Relaxed crystal structures

Cd2BeTe3 (Imm2), relaxed in r2SCAN:
{"group": "Imm2", "cell": {"a": 13.215, "b": 4.375, "c": 6.333}, "sites": [["Be", "2a", 0, 0, 0], ["Cd", "4c", 0.3391, 0, 1.0009], ["Te", "2b", 0, 0.5, 0.2066], ["Te", "4c", 0.1521, 0, 0.7809]]}

Cd3BeTe4 (P-4m2), relaxed in r2SCAN:
{"group": "P-4m2", "cell": {"a": 4.433, "c": 12.944}, "sites": [["Be", "1a", 0, 0, 0], ["Cd", "2f", 0.5, 0.5, 0.2325], ["Cd", "1d", 0, 0, 0.5], ["Te", "2g", 0, 0.5, 0.0975], ["Te", "2g", 0, 0.5, 0.6338]]}

Cd4BeTe5 (Imm2), relaxed in r2SCAN:
{"group": "Imm2", "cell": {"a": 22.594, "b": 4.479, "c": 6.407}, "sites": [["Be", "2a", 0, 0, 0], ["Cd", "4c", 0.1944, 0, 0.0138], ["Cd", "4c", 0.4081, 0, 0.0065], ["Te", "2b", 0, 0.5, 0.2041], ["Te", "4c", 0.0882, 0, 0.7777], ["Te", "4c", 0.3007, 0, 0.7791]]}
